Relaxed surfaces of MgTe2O5 (Pbcn)

Miller indices refer to the conventional cell with roughly a = 7.2 Å, b = 10.7 Å, c = 6.0 Å. A slab's termination, or an adsorbate's site, needn't be the most stable one. Unless it was free, the lattice is the bulk crystal's, which may come from another functional.

A (011) slab (8 Mg, 40 O and 16 Te atoms), relaxed in r2SCAN:
64
Lattice="7.2912 0 0 0 12.2584 0 0 0 25.6731" pbc="T T F"
Te 7.039 5.638 7.094
O 1.056 4.283 7.39
O 0.592 7.257 7.454
O 6.108 10.439 8.023
Te 6.138 0.06 8.053
Mg 0.112 8.947 8.301
O 6.194 5.445 8.721
O 2.873 2.813 9.008
O 0.403 0.236 9.155
O 1.549 9.878 9.214
O 4.837 0.427 9.259
Te 1.202 3.501 9.31
O 6.169 8.178 9.681
Te 4.51 9.075 9.739
O 1.512 5.188 9.977
Mg 7.24 6.428 10.219
Mg 3.547 1.533 10.457
Te 0.971 11.076 10.511
O 3.512 7.671 10.649
Te 4.458 4.915 10.8
O 2.502 12.045 10.817
O 4.847 3.092 11.109
O 4.84 10.069 11.263
O 1.989 2.638 11.58
O 6.024 5.595 11.563
O 0.891 7.276 11.769
O 2.082 9.747 12.112
O 4.525 0.762 12.204
O 3.379 5.134 12.377
Te 2.514 7.937 12.365
Mg 3.506 11.296 12.436
Te 6.063 1.758 12.485
Te 2.417 3.467 13.188
Mg 7.152 6.188 13.237
O 7.024 0.092 13.296
Te 6.159 9.547 13.308
O 0.879 4.463 13.469
O 5.727 7.737 13.561
O 4.537 10.208 13.904
O 5.635 2.588 14.093
O 2.379 11.889 14.111
O 1.195 7.415 14.41
O 1.201 2.134 14.564
Te 0.813 0.311 14.873
O 6.148 5.439 14.856
O 7.158 9.813 15.024
Mg 7.192 3.693 15.216
Te 4.617 6.408 15.162
Mg 3.594 11.056 15.454
O 5.158 0.038 15.697
Te 0.864 8.409 15.934
O 2.523 9.306 15.993
Te 4.848 1.724 16.363
O 1.192 4.799 16.415
O 4.048 4.99 16.518
O 5.194 7.606 16.459
O 6.518 2.412 16.666
O 2.549 12.039 16.952
Mg 3.757 8.537 17.372
Te 2.493 5.165 17.62
O 2.463 7.045 17.65
O 4.237 10.227 18.219
O 4.702 0.942 18.283
Te 3.393 11.846 18.579
